Relaxed structures: Fm-3m AgBr(100) on Fm-3m NaCl(100)

1 cell of AgBr(100) on 1 of NaCl(100), with [01-1] along [011]; the film is strained by −3.3% and −3.3% in the plane and +3.5% along its normal. The learned potential PET-MAD placed the film on the substrate, for up to three pairs of terminations. DFT then relaxed up to 6 Å on each side of the interface, with the rest of the substrate held and the rest of the film rigid, and the same atoms of each slab alone.

The interface (8 Ag, 8 Br, 7 Cl and 7 Na atoms), relaxed in r2SCAN+rVV10:
30
Lattice="3.9255 0 0 0 3.9255 0 0 0 56" pbc="T T F"
Cl 1.966 1.96 7.606
Na 0.003 3.925 7.712
Na 1.974 1.968 10.419
Cl 0.003 3.925 10.451
Na 0 0 13.218
Cl 1.963 1.963 13.218
Cl 0 0 15.993
Na 1.963 1.963 15.993
Na 0 0 18.769
Cl 1.963 1.963 18.769
Na 1.972 1.957 21.549
Cl 0.009 3.92 21.561
Na 0.01 3.914 24.328
Cl 1.973 1.951 24.353
Ag 1.977 1.947 27.212
Br 0.014 3.909 27.284
Br 1.988 1.931 30.24
Ag 0.026 3.894 30.239
Ag 2.003 1.926 33.207
Br 0.04 3.889 33.207
Br 2.003 1.926 36.179
Ag 0.04 3.889 36.179
Ag 2.003 1.926 39.15
Br 0.04 3.889 39.15
Br 2.003 1.926 42.122
Ag 0.04 3.889 42.122
Br 0.048 3.829 45.035
Ag 2.018 1.838 45.672
Ag 0.094 0.826 47.713
Br 2.051 2.731 48.39

The strained slab of Fm-3m AgBr(100) alone (8 Ag and 8 Br atoms), relaxed in r2SCAN+rVV10:
16
Lattice="3.9255 0 0 0 3.9255 0 0 0 34.56" pbc="T T F"
Br 0.054 0.711 6.596
Ag 2.017 2.744 7.243
Ag 0.057 3.775 9.356
Br 2.02 1.837 9.901
Ag 2.019 1.896 12.815
Br 0.057 3.859 12.815
Br 2.019 1.896 15.787
Ag 0.057 3.859 15.787
Ag 2.019 1.896 18.758
Br 0.057 3.859 18.758
Br 2.019 1.896 21.73
Ag 0.057 3.859 21.73
Br 0.065 3.799 24.643
Ag 2.034 1.808 25.28
Ag 0.111 0.796 27.321
Br 2.067 2.701 27.998
